Relaxed crystal structures

Y6UO12 (R-3), relaxed in r2SCAN:
{"group": "R-3", "cell": {"a": 9.945, "c": 9.373}, "sites": [["Y", "18f", 0.0376, 0.2511, 0.6417], ["U", "3a", 0, 0, 0], ["O", "18f", 0.03, 0.2205, 0.3978], ["O", "18f", 0.0358, 0.1958, 0.887]]}
